Relaxed structures from a DFT study of these cases:
- methoxo(methyl)bis(methylcyclopentadienyl)hafnium adsorbed on a full inhibitor layer of aniline (bound by aniline → C6H6N* + ½ H2; 2.0 per nm²) on bare W(110)
- the reaction Hf(MeCp)2Me(OMe) → C14H19HfO* + H* (by C-H scission; Hf(MeCp)2Me(OMe) = methoxo(methyl)bis(methylcyclopentadienyl)hafnium) at a full inhibitor layer of aniline (bound by aniline → C6H6N* + ½ H2; 2.0 per nm²) on bare W(110)
- the reaction [C6H5N]H* + Hf(MeCp)2Me(OMe) → [C6H5N]Hf(MeCp)2(OMe)* + CH4 (Hf(MeCp)2Me(OMe) = methoxo(methyl)bis(methylcyclopentadienyl)hafnium) at a full inhibitor layer of aniline (bound by aniline → C6H6N* + ½ H2; 2.0 per nm²) on bare W(110)
- methoxo(methyl)bis(methylcyclopentadienyl)hafnium adsorbed on a full inhibitor layer of aniline (bound by aniline → C6H6N* + ½ H2; 2.0 per nm²), less one molecule per cell, on bare W(110)

They can include metastable forms and reference structures, such as a clean host or a free molecule. Learned potentials proposed many of the starting structures, and made any amorphous part.

A slab (C18H18N3W84), relaxed in r2SCAN+rVV10 with the first 42 atoms held:
123
Lattice="12.9382 0 0 -5.9863 11.47 0 0 0 22.5" pbc="T T F"
W 3.862 0.273 6
W 11.586 0.819 6
W 6.373 1.365 6
W 1.159 1.912 6
W 8.883 2.458 6
W 3.669 3.004 6
W -1.545 3.55 6
W 6.179 4.096 6
W 0.965 4.643 6
W 8.69 5.189 6
W 3.476 5.735 6
W -1.738 6.281 6
W 5.986 6.827 6
W 0.772 7.374 6
W 8.497 7.92 6
W 3.283 8.466 6
W -1.931 9.012 6
W 5.793 9.558 6
W 0.579 10.104 6
W -4.635 10.651 6
W 3.09 11.197 6
W 0 0 8.235
W 7.724 0.546 8.235
W 2.51 1.092 8.235
W 10.235 1.639 8.235
W 5.021 2.185 8.235
W -0.193 2.731 8.235
W 7.531 3.277 8.235
W 2.317 3.823 8.235
W 10.042 4.37 8.235
W 4.828 4.916 8.235
W -0.386 5.462 8.235
W 7.338 6.008 8.235
W 2.124 6.554 8.235
W -3.09 7.101 8.235
W 4.635 7.647 8.235
W -0.579 8.193 8.235
W 7.145 8.739 8.235
W 1.931 9.285 8.235
W -3.283 9.832 8.235
W 4.441 10.378 8.235
W -0.772 10.924 8.235
W 8.869 2.474 10.447
W 8.485 7.945 10.449
W 3.863 0.27 10.498
W 11.588 0.834 10.476
W 6.371 1.338 10.457
W 1.173 1.908 10.486
W 3.691 3.006 10.479
W -1.561 3.55 10.477
W 6.172 4.065 10.472
W 0.956 4.634 10.479
W 8.691 5.212 10.458
W 3.471 5.729 10.458
W -1.709 6.275 10.459
W 5.976 6.824 10.462
W 0.773 7.368 10.474
W 3.284 8.474 10.475
W -1.948 8.996 10.484
W 5.791 9.588 10.477
W 0.571 10.09 10.476
W -4.64 10.657 10.465
W 3.097 11.209 10.474
W 7.497 3.274 12.539
W 7.693 0.518 12.623
W 2.526 1.079 12.601
W 7.366 5.963 12.631
W -3.099 7.006 12.621
W 4.701 7.684 12.629
W 7.156 8.724 12.587
W 1.973 9.306 12.623
W -0.75 10.909 12.621
W 10.157 1.658 12.696
W -0.185 2.728 12.742
W 2.295 3.826 12.731
W 10.089 4.371 12.701
W 4.854 4.961 12.68
W -0.408 5.461 12.662
W 2.171 6.546 12.69
W -0.504 8.181 12.684
W 4.453 10.378 12.696
W 6.944 11.468 12.744
W -3.286 9.848 12.786
W 5.014 2.181 12.854
N -0.579 6.935 14.413
N 9.995 3.11 14.45
C 8.633 7.143 14.533
C 4.114 6.331 14.582
C -1.866 7.501 14.623
C -4.462 8.627 14.579
C 10.978 2.135 14.722
C 4.074 3.852 14.726
C 10.468 0.774 14.808
C 0.35 1.359 14.837
N 4.725 2.592 14.793
C 1.957 5.177 14.838
C 2.666 6.435 14.842
C -2.981 6.593 14.771
C 5.461 11.157 14.752
C 12.845 0.002 14.948
C -0.551 2.507 14.888
H 9.125 2.907 14.937
C 2.616 3.884 14.885
C 4.835 5.077 14.853
H 7.79 6.541 14.918
H 4.681 7.242 14.868
C -2.025 8.933 14.896
H 7.497 8.957 14.957
C -3.342 9.464 15
H 0.125 7.19 15.101
H 5.151 10.182 15.137
H 1.371 1.526 15.165
H 0.944 5.176 15.222
H -2.823 5.623 15.226
H 9.54 0.603 15.346
H -1.2 9.482 15.34
H 5.782 5.071 15.379
H 2.187 3.127 15.532
H 2.324 7.236 15.492
H -5.438 10.773 15.461
H 5.332 2.443 15.588
H -0.312 3.332 15.554
H -3.501 10.367 15.575

A slab (C32H38HfN3OW84), relaxed in r2SCAN+rVV10 with the first 42 atoms held:
159
Lattice="12.9382 0 0 -5.9863 11.47 0 0 0 30" pbc="T T F"
W 3.862 0.273 6
W 11.586 0.819 6
W 6.373 1.365 6
W 1.159 1.912 6
W 8.883 2.458 6
W 3.669 3.004 6
W -1.545 3.55 6
W 6.179 4.096 6
W 0.965 4.643 6
W 8.69 5.189 6
W 3.476 5.735 6
W -1.738 6.281 6
W 5.986 6.827 6
W 0.772 7.374 6
W 8.497 7.92 6
W 3.283 8.466 6
W -1.931 9.012 6
W 5.793 9.558 6
W 0.579 10.104 6
W -4.635 10.651 6
W 3.09 11.197 6
W 0 0 8.235
W 7.724 0.546 8.235
W 2.51 1.092 8.235
W 10.235 1.639 8.235
W 5.021 2.185 8.235
W -0.193 2.731 8.235
W 7.531 3.277 8.235
W 2.317 3.823 8.235
W 10.042 4.37 8.235
W 4.828 4.916 8.235
W -0.386 5.462 8.235
W 7.338 6.008 8.235
W 2.124 6.554 8.235
W -3.09 7.101 8.235
W 4.635 7.647 8.235
W -0.579 8.193 8.235
W 7.145 8.739 8.235
W 1.931 9.285 8.235
W -3.283 9.832 8.235
W 4.441 10.378 8.235
W -0.772 10.924 8.235
W 8.87 2.472 10.446
W 8.485 7.944 10.447
W 3.868 0.276 10.504
W 11.589 0.832 10.474
W 6.367 1.343 10.462
W 1.177 1.905 10.479
W 3.694 3.005 10.482
W -1.563 3.55 10.473
W 6.169 4.062 10.472
W 0.954 4.636 10.472
W 8.69 5.211 10.458
W 3.472 5.728 10.458
W -1.71 6.274 10.461
W 5.974 6.823 10.464
W 0.773 7.37 10.47
W 3.284 8.477 10.48
W -1.947 8.995 10.481
W 5.788 9.586 10.477
W 0.573 10.093 10.476
W -4.639 10.655 10.46
W 3.097 11.212 10.48
W 7.507 3.283 12.532
W 7.68 0.531 12.633
W 2.527 1.082 12.609
W 7.37 5.967 12.633
W -3.096 7.001 12.624
W 4.7 7.685 12.633
W 7.152 8.716 12.587
W 1.973 9.303 12.625
W -0.764 10.914 12.619
W 10.171 1.659 12.697
W -0.176 2.728 12.724
W 2.293 3.824 12.704
W 10.097 4.362 12.708
W 4.867 4.945 12.688
W -0.403 5.46 12.656
W 2.174 6.546 12.687
W -0.5 8.184 12.677
W 4.454 10.386 12.71
W 6.958 11.451 12.721
W -3.289 9.842 12.773
W 4.992 2.198 12.946
N 10.106 3.097 14.446
N -0.567 6.936 14.407
C 8.645 7.139 14.541
C 4.098 6.309 14.569
C -1.854 7.501 14.62
C -4.453 8.623 14.575
C 11.109 2.13 14.671
C 4.068 3.812 14.717
H 6.907 0.629 14.751
C 10.573 0.772 14.783
C 0.462 1.329 14.76
C 2.6 3.864 14.838
C 4.818 5.054 14.844
C 1.942 5.158 14.81
C 2.651 6.417 14.836
C -2.967 6.596 14.78
C 5.55 11.147 14.761
C -0.424 2.496 14.86
N 4.728 2.574 14.939
H 7.801 6.537 14.925
H 4.67 7.219 14.855
C -2.015 8.94 14.856
C 6.948 11.452 14.928
H 9.28 2.892 15
H 7.505 8.949 14.955
C -3.332 9.469 14.974
H 1.497 1.472 15.066
H 0.139 7.191 15.093
H 0.925 5.152 15.185
H -2.804 5.622 15.228
H 5.231 10.178 15.154
H 7.377 3.264 15.266
H -1.198 9.512 15.288
H 9.661 0.642 15.357
H 5.753 5.052 15.393
H -5.341 10.749 15.423
H 2.152 3.096 15.456
H 2.312 7.211 15.498
H -3.468 10.377 15.548
H -0.184 3.293 15.561
C 7.287 1.06 15.683
C 7.484 2.443 15.97
H 0.584 9.898 16.369
H 2.325 9.887 16.602
O 4.482 0.091 16.929
C 7.416 0.324 16.879
Hf 5.299 1.883 16.88
H 3.206 4.361 17.03
C 1.388 10.309 16.981
H 1.965 1.033 17.388
C 7.706 2.557 17.354
H -2.001 9.628 17.418
H 12.021 0.936 17.466
H 1.221 2.621 17.547
H 10.367 1.549 17.646
C 3.728 3.728 17.727
C 7.626 1.254 17.919
H 7.885 3.474 17.895
C -1.843 10.603 17.89
C 1.893 1.914 18.034
H 5.643 4.826 18.012
H 1.257 9.975 18.011
C 11.324 1.422 18.147
C 5.021 3.975 18.246
C 3.227 2.536 18.293
H -1.221 2.396 18.432
H -2.77 10.872 18.415
H -1.055 10.487 18.645
H 11.189 0.809 19.038
H 7.753 1.007 18.964
H 1.422 1.596 18.966
C 4.224 2.049 19.179
C 5.314 2.944 19.167
H 4.152 1.151 19.775
H 6.213 2.851 19.755

A slab (C31H34HfN3OW84), relaxed in r2SCAN+rVV10 with the first 42 atoms held:
154
Lattice="12.9382 0 0 -5.9863 11.47 0 0 0 30" pbc="T T F"
W 3.862 0.273 6
W 11.586 0.819 6
W 6.373 1.365 6
W 1.159 1.912 6
W 8.883 2.458 6
W 3.669 3.004 6
W -1.545 3.55 6
W 6.179 4.096 6
W 0.965 4.643 6
W 8.69 5.189 6
W 3.476 5.735 6
W -1.738 6.281 6
W 5.986 6.827 6
W 0.772 7.374 6
W 8.497 7.92 6
W 3.283 8.466 6
W -1.931 9.012 6
W 5.793 9.558 6
W 0.579 10.104 6
W -4.635 10.651 6
W 3.09 11.197 6
W 0 0 8.235
W 7.724 0.546 8.235
W 2.51 1.092 8.235
W 10.235 1.639 8.235
W 5.021 2.185 8.235
W -0.193 2.731 8.235
W 7.531 3.277 8.235
W 2.317 3.823 8.235
W 10.042 4.37 8.235
W 4.828 4.916 8.235
W -0.386 5.462 8.235
W 7.338 6.008 8.235
W 2.124 6.554 8.235
W -3.09 7.101 8.235
W 4.635 7.647 8.235
W -0.579 8.193 8.235
W 7.145 8.739 8.235
W 1.931 9.285 8.235
W -3.283 9.832 8.235
W 4.441 10.378 8.235
W -0.772 10.924 8.235
W 8.87 2.473 10.445
W 8.485 7.944 10.447
W 3.868 0.276 10.504
W 11.589 0.832 10.474
W 6.367 1.343 10.462
W 1.176 1.906 10.48
W 3.694 3.004 10.483
W -1.563 3.549 10.475
W 6.169 4.062 10.473
W 0.953 4.635 10.473
W 8.691 5.212 10.459
W 3.471 5.727 10.456
W -1.71 6.273 10.461
W 5.974 6.822 10.464
W 0.773 7.369 10.47
W 3.285 8.477 10.478
W -1.946 8.995 10.481
W 5.787 9.587 10.477
W 0.572 10.092 10.475
W -4.639 10.656 10.46
W 3.097 11.213 10.48
W 7.504 3.284 12.533
W 7.681 0.531 12.623
W 2.528 1.08 12.609
W 7.369 5.967 12.632
W -3.097 7.003 12.624
W 4.699 7.686 12.63
W 7.151 8.718 12.585
W 1.972 9.305 12.623
W -0.761 10.915 12.62
W 10.165 1.66 12.701
W -0.177 2.725 12.731
W 2.291 3.823 12.706
W 10.096 4.364 12.71
W 4.867 4.943 12.685
W -0.404 5.461 12.657
W 2.174 6.547 12.685
W -0.5 8.184 12.676
W 4.453 10.387 12.711
W 6.957 11.453 12.726
W -3.289 9.841 12.77
W 4.993 2.195 12.953
N 10.094 3.098 14.45
N -0.568 6.939 14.407
C 8.644 7.137 14.54
C 4.096 6.311 14.562
C -1.856 7.503 14.62
C -4.455 8.621 14.569
C 11.098 2.131 14.676
C 4.059 3.813 14.7
H 6.949 0.69 14.809
C 10.561 0.772 14.789
C 0.45 1.329 14.789
C 2.592 3.869 14.839
C 4.817 5.054 14.834
C 1.937 5.165 14.807
C 2.65 6.422 14.833
C -2.968 6.596 14.78
H 4.669 7.22 14.847
C 5.54 11.147 14.76
C -0.435 2.495 14.872
N 4.716 2.572 14.936
H 7.799 6.536 14.924
C -2.018 8.942 14.856
H 7.501 8.947 14.944
C 6.937 11.451 14.937
H 9.269 2.893 15.005
C -3.336 9.469 14.97
H 1.484 1.472 15.1
H 0.137 7.195 15.093
H 5.22 10.176 15.149
H 0.921 5.161 15.186
H -2.803 5.622 15.226
H -1.202 9.514 15.288
H 9.653 0.643 15.371
H 7.364 3.32 15.353
H 5.739 5.05 15.406
H -5.354 10.745 15.43
H 2.145 3.109 15.466
H 2.312 7.219 15.493
H -3.477 10.38 15.536
H -0.196 3.299 15.565
C 7.269 1.115 15.761
C 7.442 2.498 16.06
H 0.651 9.951 16.287
O 4.47 0.086 16.925
Hf 5.227 1.899 16.908
H 3.432 4.552 16.935
H 2.305 9.937 16.881
C 7.354 0.375 16.955
C 1.31 10.361 17.054
H -1.982 9.611 17.4
C 7.61 2.608 17.453
H 2.169 2.276 17.629
C 3.761 3.838 17.669
C -2.003 10.614 17.836
C 7.519 1.301 18.008
C 3.094 2.652 18.042
H 7.766 3.523 18.003
H 0.966 10.029 18.034
H -3.043 10.833 18.118
C 4.946 3.933 18.428
H 5.659 4.744 18.382
H -1.402 10.59 18.756
H 7.614 1.046 19.053
C 3.861 2.036 19.062
C 4.999 2.829 19.32
H 3.617 1.117 19.574
H 6.953 3.022 20.212
C 5.957 2.647 20.45
H 6.043 1.601 20.744
H 5.603 3.204 21.323

A slab (C26H32HfN2OW84), relaxed in r2SCAN+rVV10 with the first 42 atoms held:
146
Lattice="12.9382 0 0 -5.9863 11.47 0 0 0 27.5" pbc="T T F"
W 3.862 0.273 6
W 11.586 0.819 6
W 6.373 1.365 6
W 1.159 1.912 6
W 8.883 2.458 6
W 3.669 3.004 6
W -1.545 3.55 6
W 6.179 4.096 6
W 0.965 4.643 6
W 8.69 5.189 6
W 3.476 5.735 6
W -1.738 6.281 6
W 5.986 6.827 6
W 0.772 7.374 6
W 8.497 7.92 6
W 3.283 8.466 6
W -1.931 9.012 6
W 5.793 9.558 6
W 0.579 10.104 6
W -4.635 10.651 6
W 3.09 11.197 6
W 0 0 8.235
W 7.724 0.546 8.235
W 2.51 1.092 8.235
W 10.235 1.639 8.235
W 5.021 2.185 8.235
W -0.193 2.731 8.235
W 7.531 3.277 8.235
W 2.317 3.823 8.235
W 10.042 4.37 8.235
W 4.828 4.916 8.235
W -0.386 5.462 8.235
W 7.338 6.008 8.235
W 2.124 6.554 8.235
W -3.09 7.101 8.235
W 4.635 7.647 8.235
W -0.579 8.193 8.235
W 7.145 8.739 8.235
W 1.931 9.285 8.235
W -3.283 9.832 8.235
W 4.441 10.378 8.235
W -0.772 10.924 8.235
W 6.38 1.352 10.434
W 8.87 2.478 10.446
W 0.939 4.634 10.447
W 0.781 7.383 10.446
W 3.853 0.27 10.489
W 11.592 0.826 10.482
W 1.17 1.903 10.508
W 3.678 3.012 10.508
W -1.571 3.539 10.467
W 6.18 4.083 10.463
W 8.69 5.205 10.454
W 3.467 5.73 10.482
W -1.737 6.285 10.463
W 5.968 6.816 10.483
W 8.501 7.934 10.473
W 3.293 8.48 10.48
W -1.93 9.004 10.465
W 5.802 9.575 10.501
W 0.577 10.087 10.463
W -4.627 10.665 10.475
W 3.099 11.204 10.477
W 7.497 3.264 12.524
W 7.699 0.531 12.608
W -0.426 5.43 12.558
W 7.373 6.006 12.634
W 2.088 6.595 12.61
W -3.099 7.049 12.626
W 7.164 8.693 12.595
W 1.961 9.302 12.621
W -0.715 10.915 12.571
W 2.561 1.057 12.71
W 10.169 1.652 12.677
W 5.029 2.153 12.684
W 2.22 3.932 12.722
W 10.087 4.396 12.717
W 4.664 7.639 12.672
W -0.555 8.2 12.715
W -3.2 9.837 12.738
W 4.457 10.379 12.725
W -0.185 2.725 12.753
W 4.947 4.89 12.786
W -5.945 11.442 12.763
N 3.767 1.837 14.411
N 9.985 3.085 14.429
C -2.322 8.232 14.454
C 2.664 5.43 14.572
C 4.044 6.047 14.563
H -2.901 7.24 14.635
C 10.962 2.104 14.706
C 3.805 3.245 14.66
C 10.465 0.733 14.785
C 2.556 3.973 14.831
C 5.477 11.126 14.757
C 0.34 1.355 14.934
C -0.578 2.476 14.906
H 9.116 2.895 14.92
H 4.093 7.116 14.861
C 5.074 3.856 14.966
C 5.185 5.265 15.016
C -0.904 8.27 14.991
C -2.961 9.487 15.004
C 6.868 11.463 14.989
H 4.192 1.26 15.13
H 1.891 6.009 15.095
H 5.175 10.151 15.149
H -0.306 7.382 15.156
H 9.54 0.555 15.326
H 1.352 1.553 15.27
H 5.909 3.227 15.258
H -4.011 9.494 15.26
H 6.058 5.75 15.435
H -0.367 3.355 15.509
H -5.415 10.74 15.453
H 1.843 3.613 15.568
H -1.637 5.462 15.632
H 1.199 10.255 15.648
H 7.677 7.761 15.685
C -0.752 9.461 15.792
C -1.967 10.125 15.86
C 0.533 9.853 16.424
H -2.146 11.033 16.425
H 8.602 5.449 16.622
C -1.469 5.85 16.647
C 8.075 7.602 16.682
H -0.383 5.932 16.794
H 1.03 8.99 16.871
Hf -2.381 7.893 16.995
C 8.551 6.376 17.176
H 0.387 10.613 17.193
H -1.834 5.089 17.343
H -4.953 9.629 17.632
C 8.26 8.584 17.696
O -1.175 8.25 18.441
C 9 6.589 18.507
C -4.144 7.943 18.843
H 9.449 5.848 19.152
H -0.014 6.939 19.508
C -0.38 7.972 19.547
H 0.486 8.643 19.572
H -3.309 9.524 20.041
C -3.855 8.586 20.158
H -0.938 8.104 20.481
H 8.153 8.808 20.687
H -3.263 7.927 20.792

A slab (C26H32HfN2OW84), relaxed in r2SCAN+rVV10 with the first 42 atoms held:
146
Lattice="12.9382 0 0 -5.9863 11.47 0 0 0 27.5" pbc="T T F"
W 3.862 0.273 6
W 11.586 0.819 6
W 6.373 1.365 6
W 1.159 1.912 6
W 8.883 2.458 6
W 3.669 3.004 6
W -1.545 3.55 6
W 6.179 4.096 6
W 0.965 4.643 6
W 8.69 5.189 6
W 3.476 5.735 6
W -1.738 6.281 6
W 5.986 6.827 6
W 0.772 7.374 6
W 8.497 7.92 6
W 3.283 8.466 6
W -1.931 9.012 6
W 5.793 9.558 6
W 0.579 10.104 6
W -4.635 10.651 6
W 3.09 11.197 6
W 0 0 8.235
W 7.724 0.546 8.235
W 2.51 1.092 8.235
W 10.235 1.639 8.235
W 5.021 2.185 8.235
W -0.193 2.731 8.235
W 7.531 3.277 8.235
W 2.317 3.823 8.235
W 10.042 4.37 8.235
W 4.828 4.916 8.235
W -0.386 5.462 8.235
W 7.338 6.008 8.235
W 2.124 6.554 8.235
W -3.09 7.101 8.235
W 4.635 7.647 8.235
W -0.579 8.193 8.235
W 7.145 8.739 8.235
W 1.931 9.285 8.235
W -3.283 9.832 8.235
W 4.441 10.378 8.235
W -0.772 10.924 8.235
W 6.382 1.35 10.437
W 8.869 2.475 10.443
W 0.94 4.631 10.447
W 0.778 7.385 10.445
W 3.857 0.281 10.485
W 11.595 0.824 10.481
W 1.171 1.903 10.512
W 3.677 3.015 10.509
W -1.569 3.538 10.467
W 6.18 4.083 10.462
W 8.693 5.208 10.463
W 3.467 5.729 10.48
W -1.744 6.283 10.46
W 5.968 6.815 10.485
W 8.492 7.924 10.474
W 3.295 8.477 10.481
W -1.933 9.009 10.467
W 5.8 9.574 10.503
W 0.583 10.092 10.46
W -4.625 10.661 10.482
W 3.102 11.202 10.478
W 7.499 3.266 12.524
W 7.692 0.529 12.609
W -0.438 5.439 12.558
W 7.381 6.01 12.64
W 2.076 6.596 12.609
W -0.578 8.201 12.646
W 7.174 8.688 12.61
W 1.935 9.3 12.632
W -0.717 10.902 12.592
W 2.576 1.04 12.723
W 10.171 1.659 12.673
W 5.041 2.143 12.679
W 2.222 3.93 12.724
W 10.083 4.405 12.712
W -3.089 7.067 12.672
W 4.667 7.639 12.668
W -3.2 9.825 12.659
W 4.447 10.376 12.719
W -0.185 2.73 12.755
W 4.949 4.885 12.786
W -5.952 11.445 12.768
N 3.791 1.857 14.406
N 9.965 3.092 14.427
C 4.064 6.06 14.548
C -2.256 8.258 14.492
C 3.823 3.267 14.649
C 2.684 5.444 14.56
C 10.942 2.111 14.706
H -1.139 8.262 14.685
C 10.442 0.74 14.781
C 2.569 3.988 14.829
H 4.11 7.134 14.833
H -2.83 7.319 14.786
H -2.735 9.234 14.765
C 5.455 11.135 14.754
C 0.319 1.362 14.923
C -0.597 2.485 14.904
H 9.088 2.89 14.901
C 12.828 0.002 14.988
C 5.09 3.876 14.972
C 5.202 5.282 15.013
H 4.196 1.288 15.143
H 1.925 6.028 15.086
H 5.152 10.155 15.136
H -0.141 6.29 15.15
H 9.514 0.56 15.317
H 1.331 1.564 15.252
H 5.926 3.244 15.257
H 6.088 5.773 15.401
H -5.44 10.74 15.428
H -0.375 3.353 15.517
H 1.868 3.637 15.584
H 8.194 8.799 15.751
H -0.183 11.087 15.789
H -2.369 5.045 15.938
H -3.265 11.229 15.931
C -0.479 6.202 16.18
H 1.65 7.981 16.377
C -1.681 5.558 16.597
H 1.1 10.327 16.729
C -4.347 8.746 16.759
C 0.043 10.612 16.754
O -0.772 9.496 16.94
Hf -1.974 8.015 17.003
C -3.428 11.182 17.012
H 1.709 0.36 17.241
H 8.141 6.633 17.299
C 0.173 6.738 17.309
C 1.479 7.458 17.32
H 3.438 0.121 17.511
H 2.302 6.75 17.46
C -3.69 9.787 17.469
C 8.563 7.588 17.577
H -0.109 11.34 17.56
C -1.775 5.703 17.989
H 1.523 8.188 18.129
C -0.664 6.477 18.429
H -2.572 5.33 18.612
C -3.292 9.247 18.717
C -3.723 7.9 18.789
H -0.45 6.758 19.452
H -2.744 9.782 19.48
H -3.574 7.236 19.625

A slab (C26H32HfN2OW84), relaxed in r2SCAN+rVV10 with the first 42 atoms held:
146
Lattice="12.9382 0 0 -5.9863 11.47 0 0 0 27.5" pbc="T T F"
W 3.862 0.273 6
W 11.586 0.819 6
W 6.373 1.365 6
W 1.159 1.912 6
W 8.883 2.458 6
W 3.669 3.004 6
W -1.545 3.55 6
W 6.179 4.096 6
W 0.965 4.643 6
W 8.69 5.189 6
W 3.476 5.735 6
W -1.738 6.281 6
W 5.986 6.827 6
W 0.772 7.374 6
W 8.497 7.92 6
W 3.283 8.466 6
W -1.931 9.012 6
W 5.793 9.558 6
W 0.579 10.104 6
W -4.635 10.651 6
W 3.09 11.197 6
W 0 0 8.235
W 7.724 0.546 8.235
W 2.51 1.092 8.235
W 10.235 1.639 8.235
W 5.021 2.185 8.235
W -0.193 2.731 8.235
W 7.531 3.277 8.235
W 2.317 3.823 8.235
W 10.042 4.37 8.235
W 4.828 4.916 8.235
W -0.386 5.462 8.235
W 7.338 6.008 8.235
W 2.124 6.554 8.235
W -3.09 7.101 8.235
W 4.635 7.647 8.235
W -0.579 8.193 8.235
W 7.145 8.739 8.235
W 1.931 9.285 8.235
W -3.283 9.832 8.235
W 4.441 10.378 8.235
W -0.772 10.924 8.235
W 6.372 1.332 10.45
W 8.865 2.478 10.445
W 0.938 4.634 10.445
W 8.687 5.202 10.449
W 0.776 7.384 10.434
W 3.861 0.275 10.501
W 11.595 0.827 10.478
W 1.171 1.904 10.51
W 3.683 3.015 10.502
W -1.57 3.538 10.465
W 6.177 4.082 10.47
W 3.47 5.73 10.479
W -1.736 6.29 10.466
W 5.967 6.818 10.484
W 8.5 7.932 10.47
W 3.296 8.482 10.48
W -1.933 9.026 10.471
W 5.805 9.578 10.501
W 0.578 10.083 10.469
W -4.616 10.665 10.484
W 3.099 11.207 10.468
W 7.493 3.272 12.532
W 7.698 0.535 12.594
W -0.424 5.419 12.562
W 7.372 6.016 12.625
W 2.086 6.601 12.589
W -3.083 7.045 12.622
W 7.154 8.693 12.593
W 1.984 9.299 12.591
W 2.553 1.09 12.69
W 10.171 1.654 12.676
W 5.043 2.138 12.675
W 2.223 3.941 12.723
W 10.086 4.401 12.697
W 4.671 7.642 12.676
W -3.25 9.849 12.724
W 4.472 10.383 12.716
W -0.734 10.861 12.723
W -0.188 2.725 12.754
W 4.935 4.892 12.807
W -0.539 8.138 12.753
W -5.948 11.456 12.773
N 3.771 1.932 14.379
N 9.984 3.111 14.419
C 3.787 3.348 14.601
C 2.613 5.489 14.56
C 3.997 6.107 14.551
C -2.273 8.042 14.556
H -3.995 9.517 14.558
C 10.964 2.13 14.695
C 5.479 11.152 14.746
C 10.465 0.759 14.788
C 2.516 4.034 14.83
H -2.732 7.07 14.832
H 4.041 7.185 14.822
C -0.549 9.619 14.793
C -1.856 10.338 14.787
C 0.342 1.385 14.915
C -0.576 2.506 14.906
H 9.12 2.93 14.922
C -0.825 8.163 14.851
C 12.862 0.017 14.979
C 5.041 3.95 14.998
C -2.946 9.325 15.001
C 5.13 5.348 15.054
H 1.836 6.073 15.072
H 5.17 10.18 15.141
H 4.119 1.405 15.177
H 1.355 1.583 15.245
H 9.549 0.582 15.346
H 5.863 3.318 15.318
H 1.55 9.663 15.32
H -1.918 11.257 15.359
H -0.36 3.373 15.523
H 5.996 5.854 15.461
H -5.41 10.78 15.476
H 0.743 11.222 15.482
H 1.852 3.665 15.608
H -0.337 7.548 15.6
C 0.606 10.145 15.61
H 6.696 8.527 15.652
H 8.412 6.509 15.851
C 7.197 8.228 16.569
C 8.103 7.142 16.675
H 0.44 9.935 16.675
Hf -3.534 9.25 17.185
H 6.065 10.688 17.443
O -3.704 11.089 17.638
H 0.85 1.093 17.681
H 2.535 1.652 17.661
H -1.282 7.692 17.901
C 7.032 8.808 17.854
C 8.524 7.055 18.017
C 1.858 0.886 18.053
H -0.951 9.406 18.181
C 6.117 9.93 18.226
C -1.714 8.624 18.279
H 9.233 6.347 18.421
H 5.102 9.555 18.385
C 7.873 8.088 18.741
H 1.856 0.951 19.144
H 6.44 10.411 19.15
H -1.888 8.484 19.352
H 7.994 8.298 19.795
